Relaxed structures: Pnnm PtGe2(101) on Fd-3m C(110)

2 cells of PtGe2(101) on 9 of C(110), with [010] along [1-11]; the film is strained by +1.1% and −0.8% in the plane and −0.1% along its normal. The learned potential PET-MAD placed the film on the substrate, for up to three pairs of terminations. DFT then relaxed up to 6 Å on each side of the interface, with the rest of the substrate held and the rest of the film rigid, and the same atoms of each slab alone.

The interface (198 C, 40 Ge, 18 H and 20 Pt atoms), relaxed in r2SCAN+rVV10:
276
Lattice="-5.0329 3.5588 0 -7.5494 -10.6764 0 0 0 40.32" pbc="T T F"
H -7.551 -9.48 7.058
H -11.325 -7.426 7.058
H -8.808 -7.426 7.058
H -6.292 -7.426 7.058
H -10.067 -5.921 7.058
H -7.551 -5.921 7.058
H -5.034 -5.921 7.058
H -8.808 -3.867 7.058
H -6.292 -3.867 7.058
H -3.775 -3.867 7.058
H -7.551 -2.362 7.058
H -5.034 -2.362 7.058
H -2.518 -2.362 7.058
H -6.292 -0.309 7.058
H -3.775 -0.309 7.058
H -1.259 -0.309 7.058
H -5.034 1.197 7.058
H -2.518 1.197 7.058
C -10.066 -8.879 7.969
C -7.55 -8.879 7.969
C -8.808 -8.026 7.969
C -6.291 -8.026 7.969
C -10.066 -5.32 7.969
C -7.55 -5.32 7.969
C -5.033 -5.32 7.969
C -8.808 -4.467 7.969
C -6.291 -4.467 7.969
C -3.775 -4.468 7.969
C -7.55 -1.761 7.969
C -5.033 -1.761 7.969
C -2.517 -1.761 7.969
C -6.291 -0.909 7.969
C -3.775 -0.909 7.969
C -1.258 -0.909 7.969
C -5.033 1.797 7.969
C -3.775 2.65 7.969
C -7.55 -9.791 9.198
C -11.325 -7.115 9.198
C -8.808 -7.115 9.198
C -6.292 -7.115 9.198
C -10.066 -6.232 9.198
C -7.55 -6.232 9.198
C -5.033 -6.232 9.198
C -8.808 -3.556 9.198
C -6.292 -3.556 9.198
C -3.775 -3.556 9.198
C -7.55 -2.673 9.198
C -5.033 -2.673 9.198
C -2.517 -2.673 9.198
C -6.292 0.003 9.198
C -3.775 0.003 9.198
C -1.259 0.003 9.198
C -5.033 0.886 9.198
C -2.517 0.886 9.198
C -7.549 -8.898 10.454
C -8.808 -8.008 10.454
C -6.292 -8.008 10.454
C -10.066 -5.339 10.454
C -7.549 -5.339 10.454
C -5.033 -5.339 10.454
C -8.808 -4.449 10.454
C -6.292 -4.449 10.454
C -3.775 -4.449 10.454
C -7.549 -1.78 10.454
C -5.033 -1.78 10.454
C -2.516 -1.78 10.454
C -6.292 -0.89 10.454
C -3.775 -0.89 10.454
C -1.259 -0.89 10.454
C -5.033 1.778 10.454
C -2.516 1.778 10.454
C -3.775 2.669 10.454
C -7.549 -9.787 11.708
C -11.324 -7.118 11.708
C -8.808 -7.118 11.708
C -6.291 -7.118 11.708
C -10.066 -6.228 11.708
C -7.549 -6.228 11.708
C -5.033 -6.228 11.708
C -8.808 -3.559 11.708
C -6.291 -3.559 11.708
C -3.775 -3.559 11.708
C -7.549 -2.669 11.708
C -5.033 -2.669 11.708
C -2.516 -2.669 11.708
C -6.291 0 11.708
C -3.775 0 11.708
C -1.258 0 11.708
C -5.033 0.89 11.708
C -2.516 0.89 11.708
C -7.549 -8.897 12.966
C -8.808 -8.007 12.966
C -6.291 -8.007 12.966
C -10.066 -5.338 12.966
C -7.549 -5.338 12.966
C -5.033 -5.338 12.966
C -8.808 -4.448 12.966
C -6.291 -4.449 12.966
C -3.775 -4.449 12.966
C -7.549 -1.779 12.966
C -5.033 -1.779 12.966
C -2.517 -1.779 12.966
C -6.291 -0.89 12.966
C -3.775 -0.89 12.966
C -1.258 -0.89 12.966
C -5.033 1.779 12.966
C -2.517 1.779 12.966
C -3.775 2.669 12.966
C -7.549 -9.787 14.225
C -11.324 -7.118 14.225
C -8.808 -7.118 14.225
C -6.291 -7.118 14.225
C -10.066 -6.228 14.225
C -7.549 -6.228 14.225
C -5.033 -6.228 14.225
C -8.808 -3.559 14.225
C -6.291 -3.559 14.225
C -3.775 -3.559 14.225
C -7.549 -2.669 14.225
C -5.033 -2.669 14.225
C -2.516 -2.669 14.225
C -6.291 0 14.225
C -3.775 0 14.225
C -1.258 0 14.225
C -5.033 0.89 14.225
C -2.516 0.89 14.225
C -7.549 -8.897 15.483
C -8.808 -8.007 15.483
C -6.291 -8.007 15.483
C -10.066 -5.338 15.483
C -7.549 -5.338 15.483
C -5.033 -5.338 15.483
C -8.808 -4.448 15.483
C -6.291 -4.449 15.483
C -3.775 -4.449 15.483
C -7.549 -1.779 15.483
C -5.033 -1.779 15.483
C -2.517 -1.779 15.483
C -6.291 -0.89 15.483
C -3.775 -0.89 15.483
C -1.258 -0.89 15.483
C -5.033 1.779 15.483
C -2.517 1.779 15.483
C -3.775 2.669 15.483
C -7.549 -9.787 16.741
C -11.324 -7.118 16.741
C -8.808 -7.118 16.741
C -6.291 -7.118 16.741
C -10.066 -6.228 16.741
C -7.549 -6.228 16.741
C -5.033 -6.228 16.741
C -8.808 -3.559 16.741
C -6.291 -3.559 16.741
C -3.775 -3.559 16.741
C -7.549 -2.669 16.741
C -5.033 -2.669 16.741
C -2.516 -2.669 16.741
C -6.291 0 16.741
C -3.775 0 16.741
C -1.258 0 16.741
C -5.033 0.89 16.741
C -2.516 0.89 16.741
C -10.075 -8.883 18.001
C -7.559 -8.881 17.988
C -11.33 -8.002 17.986
C -8.818 -7.997 18.013
C -6.295 -8.001 17.986
C -10.066 -5.332 18.004
C -7.555 -5.338 17.996
C -5.029 -5.343 18.003
C -8.808 -4.451 18.002
C -6.282 -4.457 17.995
C -3.77 -4.462 18.008
C -7.541 -1.787 17.985
C -5.019 -1.788 18.013
C -2.516 -1.785 17.998
C -6.279 -0.899 17.993
C -3.769 -0.898 18.003
C -1.267 -0.889 17.998
C -5.036 1.787 18.006
C -7.567 -9.759 19.237
C -6.309 -7.113 19.234
C -6.27 -3.577 19.245
C -7.521 -2.687 19.227
C -11.342 -7.057 19.254
C -8.823 -7.097 19.312
C -10.076 -6.209 19.284
C -7.561 -6.226 19.252
C -5.034 -6.246 19.282
C -3.756 -3.593 19.302
C -8.795 -3.55 19.279
C -5.012 -2.712 19.299
C -2.504 -2.737 19.279
C -6.276 -0.013 19.252
C -3.772 0.034 19.286
C -1.271 0.071 19.262
C -5.036 0.863 19.278
C -2.537 0.91 19.262
C -2.506 -1.68 20.335
C -3.821 2.63 20.339
C -7.473 -1.811 20.448
C -3.732 -0.991 20.394
C -1.278 -0.948 20.35
C -5.068 1.885 20.426
C -7.575 -8.894 20.472
C -10.133 -8.826 20.498
C -6.355 -7.995 20.459
C -10.093 -5.256 20.503
C -7.522 -5.337 20.505
C -5.01 -5.315 20.51
C -3.726 -4.552 20.532
C -8.814 -4.487 20.504
C -6.298 -4.469 20.498
C -4.987 -1.741 20.514
C -6.254 -0.915 20.452
C -8.834 -8.05 20.555
Ge -6.776 -6.649 21.942
Ge -7.007 -3.174 21.904
Ge -7.461 -9.773 22.333
Ge -6.385 -0.186 22.316
Ge -10.133 -5.768 22.42
Ge -3.037 1.312 22.403
Pt -9.381 -3.17 22.53
Ge -3.734 -4.229 22.575
Pt -5.462 2.042 22.647
Pt -8.77 -7.678 22.823
Pt -4.989 -2.174 22.791
Ge -2.845 -1.003 23.176
Ge -9.351 -4.643 24.672
Ge -6.293 -2.861 24.796
Ge -5.577 0.691 24.831
Ge -10.053 -8.2 24.892
Pt -8.693 -2.263 25.224
Pt -8.028 -6.704 25.311
Pt -4.203 -1.362 25.299
Pt -4.885 3.07 25.276
Ge -6.656 -8.779 25.532
Ge -6.052 -5.252 25.52
Ge -2.872 -3.47 25.601
Ge -2.202 0.154 25.685
Ge -9.305 -7.109 27.38
Ge -8.627 -3.561 27.394
Ge -5.53 -1.771 27.38
Ge -4.853 1.777 27.394
Pt -11.672 -6.494 27.82
Pt -7.268 -5.606 27.821
Pt -7.897 -1.156 27.82
Pt -3.494 -0.267 27.821
Ge -5.911 -7.648 28.247
Ge -2.136 -2.31 28.247
Ge -9.009 -9.438 28.258
Ge -5.235 -4.1 28.258
Ge -8.481 -5.939 30.049
Ge -4.707 -0.601 30.049
Ge -11.584 -7.752 30.055
Ge -7.809 -2.413 30.055
Pt -10.872 -5.381 30.435
Pt -6.483 -4.48 30.436
Pt -7.098 -0.043 30.435
Pt -2.708 0.858 30.436
Ge -8.225 -8.314 30.773
Ge -5.103 -6.523 30.773
Ge -4.45 -2.976 30.773
Ge -1.329 -1.185 30.773
Ge -10.666 -6.519 32.828
Ge -7.608 -4.671 32.832
Ge -6.892 -1.18 32.828
Ge -3.834 0.667 32.832
Pt -10.029 -4.101 32.949
Pt -6.255 1.237 32.949
Pt -9.315 -8.605 32.954
Pt -5.541 -3.267 32.954
Ge -7.38 -7.165 33.306
Ge -4.286 -5.355 33.302
Ge -3.605 -1.827 33.306
Ge -0.511 -0.017 33.302

The strained slab of Pnnm PtGe2(101) alone (40 Ge and 20 Pt atoms), relaxed in r2SCAN+rVV10:
60
Lattice="-5.0329 3.5588 0 -7.5494 -10.6764 0 0 0 24" pbc="T T F"
Ge -10.223 -5.537 6.506
Ge -7.13 -3.721 6.505
Ge -6.448 -0.199 6.507
Ge -3.355 1.617 6.505
Pt -8.96 -7.615 6.865
Pt -9.51 -3.224 6.867
Pt -5.186 -2.277 6.865
Pt -5.735 2.114 6.867
Ge -7.602 -9.702 6.995
Ge -6.897 -6.197 6.997
Ge -3.828 -4.364 6.995
Ge -3.123 -0.859 6.997
Ge -10.077 -7.953 9.029
Ge -9.456 -4.384 9.035
Ge -6.303 -2.615 9.029
Ge -5.681 0.954 9.035
Pt -8.067 -6.435 9.397
Pt -8.698 -1.985 9.396
Pt -4.292 -1.097 9.397
Pt -4.924 3.353 9.396
Ge -6.729 -8.505 9.766
Ge -6.062 -4.973 9.773
Ge -2.955 -3.167 9.766
Ge -2.288 0.365 9.773
Ge -9.316 -6.824 11.559
Ge -8.639 -3.276 11.572
Ge -5.542 -1.486 11.559
Ge -4.864 2.062 11.572
Pt -11.684 -6.209 11.998
Pt -7.28 -5.321 11.999
Pt -7.909 -0.871 11.998
Pt -3.505 0.017 11.999
Ge -9.021 -9.153 12.437
Ge -5.923 -7.363 12.425
Ge -5.246 -3.815 12.437
Ge -2.148 -2.025 12.425
Ge -11.595 -7.467 14.233
Ge -8.493 -5.655 14.228
Ge -7.821 -2.129 14.233
Ge -4.718 -0.316 14.228
Pt -10.884 -5.096 14.614
Pt -6.494 -4.195 14.614
Pt -7.109 0.242 14.614
Pt -2.72 1.143 14.614
Ge -8.237 -8.029 14.951
Ge -5.115 -6.239 14.951
Ge -4.462 -2.691 14.951
Ge -1.34 -0.9 14.951
Ge -10.678 -6.234 17.007
Ge -7.62 -4.386 17.01
Ge -6.903 -0.895 17.007
Ge -3.845 0.952 17.01
Pt -9.327 -8.32 17.133
Pt -10.041 -3.816 17.128
Pt -5.552 -2.982 17.133
Pt -6.266 1.522 17.128
Ge -7.391 -6.881 17.484
Ge -4.297 -5.07 17.48
Ge -3.617 -1.542 17.484
Ge -0.522 0.268 17.48
